Relaxed structures from a DFT study of Ta on Al's site in YAl3N4 (Cm)

They can include metastable forms and reference structures, such as a clean host or a free molecule. Learned potentials proposed many of the starting structures, and made any amorphous part.

A periodic cell (Al26N36TaY9, charge +2), relaxed in r2SCAN:
72
Lattice="0 -9.8123 0 9.1326 0 5.0285 -8.6343 -4.9061 5.0669" pbc="T T T"
N 0.155 -8.196 1.322
N 0.161 -4.91 1.334
N 0.155 -1.622 1.322
Al 1.818 -8.128 2.105
Al 1.846 -4.909 2.092
Al 1.818 -1.686 2.104
Al -1.319 -8.187 2.444
Al -1.323 -4.91 2.428
Al -1.318 -1.631 2.445
N -1.206 -9.815 3.43
N -1.188 -6.549 3.411
N 4.714 -4.91 3.429
N -1.189 -3.271 3.412
N 4.718 -8.119 3.472
N 4.72 -1.698 3.473
N -4.613 -9.815 3.974
N 1.293 -8.176 3.958
N -4.628 -6.54 3.965
N 1.291 -4.908 3.956
N -4.631 -3.278 3.964
N 1.291 -1.64 3.957
Al -5.523 -4.91 4.403
Al -5.516 -11.444 4.469
Al 0.401 -9.815 4.467
Al -5.516 -8.185 4.471
Al 6.356 -8.139 4.52
Al 0.408 -6.538 4.462
Al 6.329 -4.909 4.461
Al 0.409 -3.28 4.462
Al 6.356 -1.678 4.521
Y -2.68 -6.575 4.98
Y 3.214 -4.912 5.044
Y -2.681 -3.24 4.978
Y 9.081 -0.002 5.004
Y 3.187 -11.479 5.096
Y -8.614 -11.446 5.057
Y -2.678 -9.81 5.054
Y -8.613 -8.185 5.057
Y 3.187 -8.16 5.1
N -2.58 -11.476 6.392
N 3.36 -9.82 6.391
N -2.58 -8.151 6.394
N 3.361 -6.53 6.409
N -2.535 -4.907 6.356
N 3.359 -3.295 6.408
N -5.818 -11.45 6.529
N 0.09 -9.814 6.506
N -5.818 -8.179 6.53
N 6.031 -8.179 6.493
N 0.101 -6.54 6.511
N -5.777 -4.909 6.546
N 6.034 -4.909 6.492
N 0.102 -3.277 6.511
N 6.033 -1.641 6.496
Al -0.865 -11.453 7.137
Al 5.069 -9.816 7.135
Al -0.864 -8.175 7.139
Al 5.075 -6.535 7.118
Al -0.789 -4.908 7.128
Al 5.074 -3.284 7.118
Al -4.067 -11.392 7.477
Al 1.865 -9.815 7.496
Al -4.068 -8.239 7.477
Al 1.873 -6.55 7.503
Ta -4.013 -4.909 7.55
Al 1.873 -3.27 7.504
N 2.006 -11.448 8.473
N 2.007 -8.184 8.473
N 1.968 -4.91 8.489
N -1.421 -11.449 9.009
N -1.42 -8.179 9.01
N -1.517 -4.908 8.965

A periodic cell (Al26N36TaY9), relaxed in r2SCAN:
72
Lattice="0 -9.8123 0 9.1326 0 5.0285 -8.6343 -4.9061 5.0669" pbc="T T T"
Y 0.104 -9.816 0.083
N 0.112 -4.91 1.337
N 0.09 -8.111 1.355
N 0.087 -1.708 1.353
N 2.568 -9.816 1.517
Al 1.751 -8.107 2.134
Al 1.808 -4.908 2.084
Al 1.749 -1.709 2.13
Al -1.383 -8.155 2.454
Al -1.357 -4.91 2.461
Al -1.384 -1.663 2.455
N 4.742 -8.082 3.348
N 4.74 -1.732 3.347
N -1.198 -9.815 3.391
N 4.702 -4.909 3.407
N -1.261 -6.536 3.476
N -1.263 -3.284 3.473
N -4.66 -13.044 3.92
N -4.628 -9.814 3.949
N -4.66 -6.589 3.919
N 7.284 -9.815 4.049
N 1.265 -8.151 3.992
N 1.251 -4.908 3.954
N 1.262 -1.663 3.987
Al 6.311 -4.909 4.443
Al -5.523 -11.434 4.453
Al 0.393 -9.814 4.463
Al -5.524 -8.196 4.453
Al 6.375 -8.174 4.463
Al 0.368 -6.534 4.51
Al -5.443 -4.907 4.52
Al 0.366 -3.284 4.507
Al 6.373 -1.643 4.463
Y -2.683 -9.813 4.991
Y 3.24 -8.182 5.004
Y 3.191 -4.907 5.017
Y 3.236 -1.635 4.996
Y -2.765 -6.442 5.095
Y -2.761 -3.369 5.097
N -2.568 -11.459 6.338
N -2.568 -8.165 6.336
N 3.364 -6.549 6.341
N 3.365 -3.261 6.343
N 3.337 -9.818 6.357
N -5.845 -11.438 6.521
N 0.085 -9.814 6.493
N -5.845 -8.192 6.52
N 5.997 -8.175 6.468
N 0.171 -6.564 6.54
N 6.018 -4.908 6.485
N 0.169 -3.252 6.535
N 5.999 -1.641 6.469
N -2.294 -4.907 6.577
Al -0.864 -11.458 7.11
Al 5.039 -9.817 7.106
Al -0.864 -8.168 7.11
Al 5.052 -6.548 7.109
Al 5.054 -3.268 7.109
Al -0.637 -4.908 7.243
Al -4.057 -11.379 7.438
Al -4.055 -8.249 7.438
Ta -4.12 -4.904 7.382
Al 1.86 -9.816 7.465
Al 1.928 -6.558 7.504
Al 1.928 -3.256 7.503
N 2.005 -11.431 8.469
N 2.005 -8.2 8.467
N 2.023 -4.907 8.48
N -1.431 -11.44 8.981
N -1.434 -8.189 8.98
Y 0.494 -11.433 10.056
Y 0.494 -8.198 10.055

A periodic cell (Al26N36TaY9, atomic moments summing to 1.3 μB), relaxed in r2SCAN:
72
Lattice="0 -9.8123 0 9.1326 0 5.0285 -8.6343 -4.9061 5.0669" pbc="T T T"
N 0.132 -8.198 1.32
N 0.131 -1.622 1.32
N 0.138 -4.91 1.361
Al 1.824 -8.188 2.09
Al 1.837 -4.908 2.089
Al 1.823 -1.628 2.09
Al -1.353 -4.91 2.448
Al -1.332 -8.177 2.452
Al -1.331 -1.643 2.453
Ta 4.616 -9.815 2.66
N -1.197 -9.815 3.412
N 4.757 -7.975 3.446
N -1.215 -6.545 3.43
N 4.731 -4.91 3.393
N -1.217 -3.277 3.432
N 4.757 -1.845 3.449
N 7.075 -9.813 3.904
N 1.263 -8.165 3.948
N 1.259 -1.649 3.947
N -4.628 -9.813 3.974
N -4.653 -6.537 3.957
N 1.291 -4.907 3.96
N -4.655 -3.276 3.956
Al 6.336 -4.907 4.436
Al -5.526 -11.444 4.468
Al 0.403 -9.813 4.455
Al -5.525 -8.182 4.469
Al 6.324 -8.114 4.511
Al 0.398 -6.537 4.467
Al -5.553 -4.907 4.458
Al 0.398 -3.278 4.468
Al 6.324 -1.701 4.512
Y 3.207 -11.411 5.029
Y -2.679 -9.813 5.012
Y 3.208 -8.216 5.03
Y -2.72 -6.539 5.02
Y 3.243 -4.908 5.019
Y -2.722 -3.277 5.022
Y 9.057 -0.003 4.99
Y -8.604 -11.443 5.07
Y -8.605 -8.189 5.07
N -2.552 -11.447 6.364
N 3.329 -9.815 6.438
N -2.553 -8.18 6.363
N 3.348 -6.541 6.376
N -2.509 -4.909 6.373
N 3.348 -3.275 6.374
N -5.836 -11.445 6.51
N 0.1 -9.814 6.503
N -5.836 -8.184 6.51
N 6.024 -8.171 6.506
N 0.107 -6.546 6.51
N -5.854 -4.909 6.49
N 6.015 -4.908 6.48
N 0.109 -3.268 6.511
N 6.025 -1.645 6.507
Al -0.857 -11.447 7.131
Al 5.044 -9.814 7.12
Al -0.857 -8.179 7.13
Al 5.042 -6.538 7.116
Al -0.811 -4.907 7.113
Al 5.043 -3.277 7.115
Al -4.054 -11.376 7.445
Al -4.053 -8.255 7.445
Al 1.851 -9.815 7.504
Al 1.877 -6.549 7.485
Al 1.877 -3.269 7.485
N 1.995 -11.454 8.479
N 1.996 -8.176 8.479
N 1.956 -4.909 8.477
N -1.391 -11.436 9.008
N -1.39 -8.189 9.007

A periodic cell (Al26N36TaY9, charge -2), relaxed in r2SCAN:
72
Lattice="0 -9.8123 0 9.1326 0 5.0285 -8.6343 -4.9061 5.0669" pbc="T T T"
N 0.091 -1.753 1.349
N 0.182 -8.213 1.429
N 0.131 -4.947 1.38
Al 1.849 -4.929 2.098
Al 1.784 -1.758 2.086
Al 1.826 -8.183 2.306
Ta 4.146 -9.633 2.381
Al -1.313 -8.187 2.514
Al -1.374 -4.92 2.476
Al -1.376 -1.684 2.456
N 4.809 -1.698 3.346
N -1.21 -9.868 3.431
N 4.759 -4.891 3.418
N 4.904 -8.041 3.475
N -1.289 -6.529 3.49
N -1.265 -3.306 3.478
N -4.634 -9.808 3.913
N -4.609 -6.583 3.871
N -4.627 -3.266 3.898
N 1.27 -4.918 3.98
N 1.236 -1.686 3.96
N 1.063 -8.128 4.114
Al -5.491 -4.94 4.326
Al -5.492 -11.447 4.449
Al -5.505 -8.178 4.444
Al 6.386 -1.613 4.408
Al 0.37 -9.835 4.51
Al 6.442 -8.167 4.498
Al 6.364 -4.905 4.452
Al 0.362 -3.29 4.507
Al 0.312 -6.503 4.56
Y 3.173 -8.195 4.874
Y 3.255 -1.558 4.893
Y -2.714 -9.82 5.004
Y 3.244 -4.88 5.019
Y -8.531 -11.503 5.11
Y -2.77 -6.465 5.139
Y -8.429 -4.955 5.138
Y -2.749 -13.104 5.156
N -5.995 -5.158 6.2
N 3.36 -9.768 6.331
N -2.526 -8.198 6.347
N 3.381 -6.554 6.312
N 3.377 -3.203 6.311
N -2.506 -11.397 6.408
N -5.786 -11.409 6.501
N 0.132 -9.819 6.538
N -5.812 -8.233 6.531
N 6.091 -8.18 6.503
N -2.431 -4.884 6.509
N 6.029 -4.899 6.46
N 0.148 -3.243 6.528
N 6.03 -1.626 6.47
N 0.129 -6.528 6.564
Al 5.063 -9.794 7.066
Al -0.833 -8.173 7.114
Al 5.083 -6.576 7.063
Al 5.066 -3.24 7.076
Al -0.812 -11.43 7.164
Al -0.769 -4.888 7.219
Al 1.909 -6.553 7.435
Al 1.915 -3.234 7.437
Al -3.997 -11.404 7.509
Al 1.912 -9.805 7.464
Al -3.992 -8.204 7.487
N 2.018 -4.892 8.369
N 2.034 -11.435 8.466
N 2.022 -8.165 8.466
N -1.31 -11.407 9.043
N -1.394 -8.182 8.979
N -1.278 -14.706 9.103
Y 0.512 -8.256 10.059

A periodic cell (Al26N36TaY9, charge -2, atomic moments summing to 1.2 μB), relaxed in r2SCAN:
72
Lattice="0 -9.8123 0 9.1326 0 5.0285 -8.6343 -4.9061 5.0669" pbc="T T T"
N 0.119 -8.137 1.387
N 0.112 -4.901 1.374
N 0.056 -1.749 1.352
Al 1.824 -4.905 2.095
Al 1.736 -1.742 2.096
Al 1.823 -8.164 2.152
Al -1.345 -8.16 2.498
Al -1.373 -4.906 2.484
Al -1.393 -1.681 2.466
N -1.198 -9.84 3.415
N 4.745 -4.925 3.392
N 4.799 -1.714 3.364
N 4.908 -8.035 3.509
N -1.275 -6.522 3.501
N -1.274 -3.292 3.499
N -4.625 -9.814 3.936
N -4.629 -6.591 3.902
N -4.652 -3.25 3.887
N 1.179 -8.144 4.003
N 1.267 -4.906 3.971
N 1.244 -1.675 3.96
N 7.365 -9.811 4.059
Al -5.501 -11.445 4.441
Al -5.505 -8.187 4.448
Al -5.474 -4.929 4.427
Al 6.348 -4.919 4.437
Al 6.389 -1.616 4.423
Al 0.393 -9.821 4.472
Al 6.45 -8.169 4.507
Al 0.354 -6.526 4.52
Al 0.361 -3.284 4.515
Y 3.226 -8.208 4.903
Y 3.253 -1.596 4.923
Y -2.692 -9.814 5.003
Y 3.24 -4.913 5.002
Y -8.541 -11.441 5.079
Y -2.786 -13.147 5.17
Y -2.761 -6.443 5.159
Y -8.431 -4.932 5.166
N 3.372 -9.799 6.339
N -2.534 -8.188 6.349
N 3.382 -6.571 6.32
N -6.162 -5.019 6.35
N 3.38 -3.245 6.303
N -2.507 -11.414 6.379
N -5.855 -11.4 6.492
N 0.131 -9.812 6.501
N -5.826 -8.2 6.532
N 6.069 -8.179 6.52
N 0.163 -6.555 6.54
N 6.025 -4.91 6.471
N 0.179 -3.242 6.532
N 6.018 -1.635 6.477
N -2.341 -4.889 6.563
Al -0.815 -11.442 7.142
Al 5.066 -9.804 7.088
Al -0.835 -8.174 7.11
Al 5.072 -6.575 7.096
Al 5.061 -3.256 7.086
Al -0.692 -4.893 7.245
Ta -4.353 -14.595 7.359
Al -4.011 -11.469 7.471
Al 1.905 -9.809 7.452
Al -4.003 -8.222 7.482
Al 1.93 -6.564 7.459
Al 1.939 -3.253 7.456
N 2.033 -11.435 8.446
N 2.028 -4.907 8.404
N 2.024 -8.19 8.465
N -1.317 -11.411 9.023
N -1.408 -8.19 8.974
Y 0.498 -8.226 10.047

A periodic cell (Al26N36TaY9, charge -2, atomic moments summing to 2.4 μB), relaxed in r2SCAN:
72
Lattice="0 -9.8123 0 9.1326 0 5.0285 -8.6343 -4.9061 5.0669" pbc="T T T"
N 0.117 -8.14 1.379
N 0.119 -4.9 1.377
N 0.056 -1.741 1.352
Al 1.851 -8.195 2.11
Al 1.833 -4.897 2.095
Al 1.76 -1.69 2.085
Al -1.339 -8.163 2.493
Al -1.372 -4.908 2.475
Al -1.385 -1.677 2.469
N -1.212 -9.835 3.423
N 4.745 -4.935 3.389
N 4.81 -1.73 3.416
N 4.914 -8.035 3.547
N -1.263 -6.523 3.487
N -1.269 -3.297 3.486
N -4.629 -9.81 3.939
N -4.634 -6.568 3.917
N -4.657 -3.259 3.896
N 1.189 -8.154 3.977
N 1.279 -4.906 3.97
N 1.225 -1.667 3.952
Al -5.506 -11.446 4.443
Al -5.508 -4.921 4.431
Al 6.353 -4.925 4.433
Al 0.385 -9.819 4.464
Al -5.508 -8.177 4.459
Al 6.466 -8.168 4.533
Al 0.364 -6.531 4.499
Al 0.363 -3.284 4.5
Al 6.398 -1.63 4.454
Y 3.208 -8.193 4.917
Y 3.224 -1.61 4.932
Y -2.7 -9.814 5.017
Y 3.249 -4.919 5.007
Y -2.775 -13.123 5.141
Y -8.53 -11.441 5.082
Y -2.745 -6.462 5.141
Y -8.432 -4.93 5.158
N 3.372 -9.798 6.336
N 3.385 -6.573 6.331
N -6.176 -5.002 6.288
N 3.378 -3.254 6.307
N -2.508 -11.419 6.387
N -2.536 -8.187 6.362
N -5.856 -11.4 6.483
N 0.129 -9.809 6.503
N -5.818 -8.185 6.532
N 6.069 -8.179 6.529
N 0.151 -6.558 6.526
N -2.372 -4.888 6.53
N 6.022 -4.911 6.47
N 0.165 -3.246 6.523
N 6.022 -1.637 6.488
Al -0.815 -11.444 7.145
Al 5.064 -9.805 7.092
Al -0.837 -8.176 7.116
Al 5.071 -6.57 7.103
Al 5.057 -3.26 7.088
Al -0.712 -4.896 7.229
Ta -4.288 -14.601 7.44
Al 1.925 -3.256 7.446
Al -4.021 -11.487 7.468
Al 1.908 -9.808 7.453
Al -4.005 -8.218 7.495
Al 1.919 -6.562 7.452
N 2.033 -11.438 8.439
N 2.008 -4.907 8.379
N 2.024 -8.185 8.465
N -1.31 -11.417 9.029
N -1.399 -8.197 8.984
N -1.278 -4.912 9.113
Y 0.508 -8.222 10.057

A periodic cell (Al26N36TaY9, charge -4), relaxed in r2SCAN:
72
Lattice="0 -9.8123 0 9.1326 0 5.0285 -8.6343 -4.9061 5.0669" pbc="T T T"
N 0.073 -8.166 1.402
N -0.013 -5.059 1.378
N 0.086 -1.724 1.424
Al 1.738 -4.996 2.03
Al 1.77 -8.155 2.136
Al 1.873 -1.86 2.141
Al -1.394 -8.178 2.5
Al -1.445 -4.966 2.509
Al -1.329 -1.692 2.584
N 4.835 -8.019 3.409
N 4.78 -4.765 3.371
N -1.253 -9.812 3.488
N -1.314 -6.572 3.528
N -1.323 -3.367 3.546
N -4.68 -6.614 3.831
N 5.047 -1.605 3.765
N -4.644 -9.832 3.904
N 1.249 -4.931 3.945
N -4.653 -3.238 3.875
N 1.202 -8.162 4.003
N 1.069 -1.716 4.026
Al -5.518 -11.449 4.438
Al -5.586 -8.223 4.371
Al 6.392 -8.187 4.414
Al -5.475 -4.915 4.352
Al 6.384 -4.843 4.443
Al 0.354 -9.838 4.499
Al 0.33 -6.548 4.524
Al 0.308 -3.331 4.545
Al 6.574 -1.59 4.653
Y 3.187 -1.619 4.824
Y 3.259 -8.248 4.881
Y 3.248 -4.885 4.946
Y -2.755 -9.725 5.067
Y -8.442 -8.269 5.141
Y -2.82 -13.163 5.214
Y -2.854 -6.469 5.211
Y -8.372 -4.96 5.183
N -6.245 -8.402 6.161
N 3.377 -6.563 6.234
N -6.166 -4.83 6.212
N 3.381 -9.861 6.305
N 3.375 -3.236 6.289
N -2.535 -11.383 6.351
N -2.395 -8.155 6.44
N -5.831 -11.471 6.541
N 0.14 -9.827 6.511
N 6.031 -8.195 6.477
N 0.195 -6.533 6.524
N -2.344 -4.907 6.548
N 5.989 -4.91 6.472
N 0.15 -3.256 6.557
N 6.117 -1.645 6.61
Al -0.838 -11.429 7.111
Al 5.071 -9.854 7.079
Al 5.043 -6.583 7.053
Al 5.065 -3.232 7.083
Al -0.725 -8.153 7.193
Ta -4.529 -5.112 7.283
Al -0.712 -4.909 7.257
Al 1.903 -9.835 7.41
Al 1.936 -6.553 7.396
Al 1.928 -3.253 7.436
Al -3.98 -11.35 7.523
Al -3.808 -7.855 7.613
N 1.974 -8.189 8.329
N 2.037 -4.912 8.358
N 2.012 -11.44 8.462
N -1.401 -11.395 8.974
N -1.185 -14.652 9.146
N -1.25 -8.181 9.071
Y 0.482 -11.523 10.053

A periodic cell (Al26N36TaY9, charge -4, atomic moments summing to 1.3 μB), relaxed in r2SCAN:
72
Lattice="0 -9.8123 0 9.1326 0 5.0285 -8.6343 -4.9061 5.0669" pbc="T T T"
N 0.039 -8.115 1.384
N 0.005 -5.025 1.361
N 0.083 -1.714 1.417
Al 1.75 -4.967 2.027
Al 1.734 -8.143 2.123
Al 1.9 -1.755 2.125
Al -1.414 -8.167 2.482
Al -1.43 -4.948 2.49
Al -1.337 -1.683 2.561
N 4.795 -8.066 3.385
N 4.764 -4.801 3.387
N -1.258 -9.802 3.471
N -1.308 -6.553 3.508
N -1.31 -3.352 3.53
N 5.082 -1.622 3.704
N -4.674 -6.651 3.83
N -4.664 -13.026 3.875
N -4.641 -9.842 3.901
N 1.242 -4.918 3.938
N 1.096 -11.501 4.019
N 1.198 -8.154 3.988
Al -5.522 -11.449 4.437
Al -5.573 -8.235 4.359
Al 6.381 -8.201 4.415
Al 0.352 -9.83 4.486
Al 0.332 -6.538 4.515
Al -5.399 -4.924 4.502
Al 6.375 -4.856 4.453
Al 0.319 -3.308 4.533
Al 6.598 -1.597 4.643
Y 3.208 -1.636 4.822
Y 3.228 -8.254 4.903
Y 3.223 -4.894 4.958
Y -2.757 -9.745 5.058
Y -8.425 -8.241 5.129
Y -2.835 -6.458 5.169
Y -8.339 -4.932 5.2
Y -2.818 -3.387 5.183
N -6.191 -8.363 6.178
N 3.378 -6.567 6.236
N -6.221 -14.627 6.318
N -2.561 -11.412 6.343
N 3.366 -9.879 6.305
N 3.38 -3.245 6.287
N -2.458 -8.149 6.434
N -5.837 -11.46 6.549
N 0.108 -9.825 6.503
N 6.009 -8.202 6.461
N 0.195 -6.541 6.524
N 5.993 -4.914 6.474
N -2.326 -4.917 6.592
N 0.167 -3.256 6.556
N 6.103 -1.648 6.585
Al -0.857 -11.447 7.099
Al 5.058 -9.861 7.078
Al 5.035 -6.587 7.059
Al 5.056 -3.239 7.093
Al -0.764 -8.152 7.182
Al -0.684 -4.907 7.268
Al 1.883 -9.846 7.407
Al 1.951 -6.554 7.418
Ta -4.37 -5.096 7.364
Al -4.008 -11.372 7.507
Al 1.955 -3.27 7.46
Al -3.87 -7.939 7.618
N 1.983 -8.205 8.323
N 2.071 -4.925 8.387
N 2.006 -11.441 8.461
N -1.435 -11.415 8.964
N -1.252 -8.199 9.067
N -1.176 -14.656 9.159
Y 0.464 -11.49 10.034

A periodic cell (Al26N36TaY9, charge -3, atomic moments summing to 0.6 μB), relaxed in r2SCAN:
72
Lattice="0 -9.8123 0 9.1326 0 5.0285 -8.6343 -4.9061 5.0669" pbc="T T T"
N 0.175 -8.177 1.428
N 0.094 -4.902 1.387
N 0.057 -1.754 1.361
Al 1.823 -4.891 2.082
Al 1.751 -1.764 2.094
Al 1.874 -8.104 2.238
Al -1.306 -8.168 2.534
Al -1.394 -4.907 2.487
Al -1.392 -1.682 2.478
N -1.211 -9.854 3.443
N 4.753 -4.941 3.38
N 4.798 -1.721 3.4
N -1.291 -6.512 3.516
N -1.284 -3.3 3.5
N 4.974 -8.041 3.578
N -4.622 -9.797 3.919
N -4.622 -6.596 3.859
N -4.653 -3.234 3.857
N 1.267 -4.905 3.973
N 1.223 -1.681 3.963
N 1.097 -8.122 4.077
N 7.393 -0.015 4.071
Al -5.506 -11.424 4.423
Al -5.508 -8.178 4.446
Al -5.463 -4.931 4.351
Al 6.36 -4.937 4.426
Al 6.377 -1.616 4.421
Al 0.376 -9.818 4.497
Al 6.497 -8.175 4.541
Al 0.348 -3.289 4.52
Al 0.325 -6.505 4.558
Y 3.22 -8.221 4.841
Y 3.241 -1.576 4.905
Y -2.71 -9.819 5.03
Y 3.254 -4.913 4.989
Y -8.477 -11.464 5.117
Y -2.796 -13.135 5.175
Y -2.797 -6.428 5.164
Y -8.399 -4.943 5.165
N -6.1 -5.175 6.207
N 3.383 -9.778 6.327
N 3.379 -6.585 6.293
N 3.376 -3.234 6.282
N -2.499 -11.417 6.41
N -5.886 -11.335 6.421
N -2.536 -8.175 6.352
N 0.128 -9.811 6.52
N -5.825 -8.213 6.54
N 6.116 -8.183 6.542
N 6.017 -4.908 6.456
N 0.169 -3.247 6.534
N 6.029 -1.628 6.484
N 0.148 -6.537 6.567
N -2.383 -4.875 6.559
Al 5.079 -9.791 7.079
Al -0.839 -8.169 7.112
Al 5.077 -6.59 7.061
Al 5.059 -3.243 7.063
Al -0.805 -11.444 7.167
Ta -4.514 -14.549 7.301
Al -0.736 -4.889 7.252
Al 1.913 -9.799 7.44
Al 1.928 -6.562 7.437
Al 1.931 -3.247 7.433
Al -4.025 -11.536 7.492
Al -3.995 -8.21 7.508
N 2.034 -11.429 8.422
N 2.032 -4.899 8.374
N 2.022 -8.179 8.465
N -1.407 -8.196 8.972
N -1.256 -11.407 9.052
Y 0.492 -8.233 10.047

A periodic cell (Al26N36TaY9, charge -3, atomic moments summing to 1.8 μB), relaxed in r2SCAN:
72
Lattice="0 -9.8123 0 9.1326 0 5.0285 -8.6343 -4.9061 5.0669" pbc="T T T"
N 0.101 -8.119 1.385
N 0.106 -4.896 1.37
N 0.039 -1.759 1.354
Al 1.823 -8.181 2.136
Al 1.818 -4.895 2.092
Al 1.726 -1.71 2.109
Al -1.353 -8.153 2.498
Al -1.379 -4.907 2.478
Al -1.4 -1.683 2.47
N -1.211 -9.834 3.416
N 4.745 -4.943 3.379
N 4.808 -1.737 3.393
N 4.924 -8.034 3.539
N -1.279 -6.514 3.501
N -1.278 -3.3 3.492
N -4.662 -13.015 3.847
N -4.626 -9.807 3.934
N -4.644 -6.614 3.883
N 1.171 -8.145 3.995
N 1.266 -4.907 3.969
N 1.212 -1.678 3.97
N 7.39 -0.008 4.078
Al -5.503 -11.434 4.426
Al -5.505 -8.185 4.445
Al 6.351 -4.93 4.426
Al 6.397 -1.617 4.43
Al 0.381 -9.82 4.466
Al 6.471 -8.178 4.52
Al 0.348 -6.526 4.521
Al -5.395 -4.912 4.537
Al 0.35 -3.289 4.521
Y 3.218 -8.21 4.889
Y 3.235 -1.594 4.907
Y -2.7 -9.819 5.01
Y 3.243 -4.921 4.992
Y -8.526 -11.436 5.074
Y -2.783 -6.418 5.168
Y -8.393 -4.928 5.179
Y -2.811 -3.356 5.154
N 3.372 -9.798 6.333
N -2.538 -8.185 6.347
N 3.387 -6.578 6.305
N 3.381 -3.25 6.276
N -2.506 -11.43 6.372
N -6.246 -5.009 6.358
N -5.877 -11.389 6.478
N 0.123 -9.809 6.497
N -5.829 -8.19 6.539
N 6.07 -8.18 6.521
N 0.183 -6.559 6.547
N 6.021 -4.912 6.462
N 0.199 -3.246 6.538
N 6.02 -1.631 6.472
N -2.315 -4.884 6.589
Al -0.815 -11.458 7.136
Al 5.064 -9.802 7.087
Al -0.838 -8.167 7.105
Al 5.065 -6.581 7.096
Al 5.053 -3.246 7.072
Al -0.674 -4.894 7.256
Ta -4.334 -14.593 7.361
Al 1.902 -9.806 7.442
Al -4.02 -11.507 7.455
Al -4.001 -8.224 7.488
Al 1.959 -6.554 7.473
Al 1.966 -3.261 7.462
N 2.032 -11.426 8.432
N 2.059 -4.903 8.413
N 2.023 -8.196 8.464
N -1.303 -11.415 9.022
N -1.405 -8.2 8.972
Y 0.499 -8.222 10.045

A periodic cell (Al26N36TaY9, charge -3, atomic moments summing to 3 μB), relaxed in r2SCAN:
72
Lattice="0 -9.8123 0 9.1326 0 5.0285 -8.6343 -4.9061 5.0669" pbc="T T T"
N 0.084 -8.118 1.382
N 0.108 -4.912 1.383
N 0.085 -1.708 1.383
Al 1.833 -8.177 2.083
Al 1.829 -4.909 2.088
Al 1.834 -1.641 2.085
Al -1.357 -8.155 2.503
Al -1.383 -4.911 2.475
Al -1.357 -1.667 2.504
N 4.753 -4.91 3.363
N -1.225 -9.817 3.455
N -1.269 -6.515 3.491
N -1.269 -3.306 3.493
N 4.886 -8.047 3.565
N 4.886 -1.77 3.563
N -4.632 -9.813 3.946
N -4.648 -6.57 3.879
N -4.651 -3.245 3.878
N 1.19 -8.151 3.967
N 1.287 -4.908 3.97
N 1.189 -1.664 3.967
Al -5.512 -11.451 4.447
Al -5.511 -8.176 4.447
Al -5.508 -4.908 4.396
Al 6.362 -4.908 4.416
Al 0.378 -9.815 4.473
Al 6.444 -8.183 4.522
Al 0.36 -6.53 4.5
Al 0.36 -3.287 4.501
Al 6.444 -1.632 4.521
Y 3.211 -8.222 4.911
Y 3.212 -1.596 4.909
Y -2.715 -9.815 5.048
Y 3.269 -4.909 4.99
Y -2.778 -13.143 5.143
Y -8.558 -11.435 5.071
Y -8.56 -8.201 5.071
Y -2.775 -6.488 5.145
Y -8.403 -4.912 5.159
N -6.231 -4.911 6.195
N 3.384 -9.816 6.349
N 3.379 -6.577 6.3
N 3.378 -3.241 6.297
N -2.514 -11.442 6.386
N -2.514 -8.19 6.387
N -5.86 -11.41 6.485
N 0.13 -9.814 6.509
N -5.858 -8.219 6.49
N 6.064 -8.184 6.538
N 0.153 -6.561 6.523
N -2.384 -4.908 6.527
N 6.014 -4.909 6.462
N 0.154 -3.255 6.523
N 6.063 -1.632 6.537
Al -0.82 -11.454 7.141
Al 5.075 -9.814 7.104
Al -0.82 -8.175 7.141
Al 5.063 -6.575 7.082
Al 5.061 -3.242 7.081
Al -0.729 -4.908 7.237
Ta -4.351 -4.909 7.344
Al 1.921 -6.561 7.432
Al 1.921 -3.257 7.431
Al -4.015 -11.504 7.49
Al 1.909 -9.816 7.451
Al -4.017 -8.129 7.49
N 2.006 -4.908 8.343
N 2.025 -11.444 8.443
N 2.026 -8.186 8.444
N -1.329 -11.422 9.017
N -1.331 -8.205 9.017
N -1.259 -4.908 9.121

A periodic cell (Al26N36TaY9, charge -1, atomic moments summing to 0.6 μB), relaxed in r2SCAN:
72
Lattice="0 -9.8123 0 9.1326 0 5.0285 -8.6343 -4.9061 5.0669" pbc="T T T"
Y 0.14 -9.813 0.093
N 0.065 -8.096 1.349
N 0.113 -4.908 1.347
N 0.065 -1.717 1.349
N 2.488 -9.813 1.448
Al 1.735 -8.129 2.124
Al 1.809 -4.907 2.094
Al 1.735 -1.683 2.124
Al -1.392 -8.149 2.458
Al -1.366 -4.908 2.461
Al -1.393 -1.665 2.458
N -1.201 -9.813 3.388
N 4.783 -8.055 3.356
N 4.714 -4.91 3.401
N 4.789 -1.763 3.355
N -1.273 -6.527 3.477
N -1.272 -3.289 3.474
N -4.664 -13.036 3.917
N -4.665 -6.592 3.917
N -4.634 -9.813 3.959
N 1.234 -8.146 3.978
N 1.25 -4.908 3.962
N 1.234 -1.667 3.978
N 7.303 -9.816 4.065
Al 6.319 -4.91 4.441
Al -5.522 -11.438 4.457
Al 0.39 -9.815 4.455
Al -5.521 -8.19 4.458
Al 6.386 -8.172 4.471
Al 0.357 -6.532 4.508
Al 0.359 -3.284 4.507
Al 6.385 -1.647 4.467
Al -5.425 -4.906 4.571
Y 3.233 -1.592 4.949
Y -2.686 -9.817 4.984
Y 3.228 -8.224 4.955
Y 3.203 -4.907 5.018
Y -2.774 -6.43 5.114
Y -2.771 -3.389 5.114
N -2.56 -11.456 6.329
N -2.557 -8.177 6.328
N 3.368 -6.561 6.324
N 3.366 -3.251 6.325
N 3.334 -9.816 6.375
N -5.845 -11.44 6.529
N 0.092 -9.816 6.495
N -5.844 -8.188 6.529
N 6.001 -8.177 6.476
N 0.176 -6.569 6.538
N 6.012 -4.908 6.479
N 0.173 -3.25 6.534
N 6.001 -1.639 6.475
N -2.292 -4.911 6.601
Al -0.86 -11.461 7.105
Al 5.031 -9.815 7.108
Al -0.858 -8.171 7.105
Al 5.04 -6.555 7.107
Al 5.04 -3.26 7.107
Al -0.633 -4.91 7.252
Al -4.043 -11.38 7.437
Al -4.039 -8.249 7.439
Ta -4.131 -4.902 7.443
Al 1.866 -9.816 7.469
Al 1.943 -6.556 7.495
Al 1.941 -3.26 7.494
N 2.006 -11.435 8.473
N 2.008 -8.197 8.471
N 2.029 -4.908 8.463
N -1.419 -11.435 8.979
N -1.416 -8.198 8.979
Y 0.497 -11.425 10.059
Y 0.499 -8.202 10.06
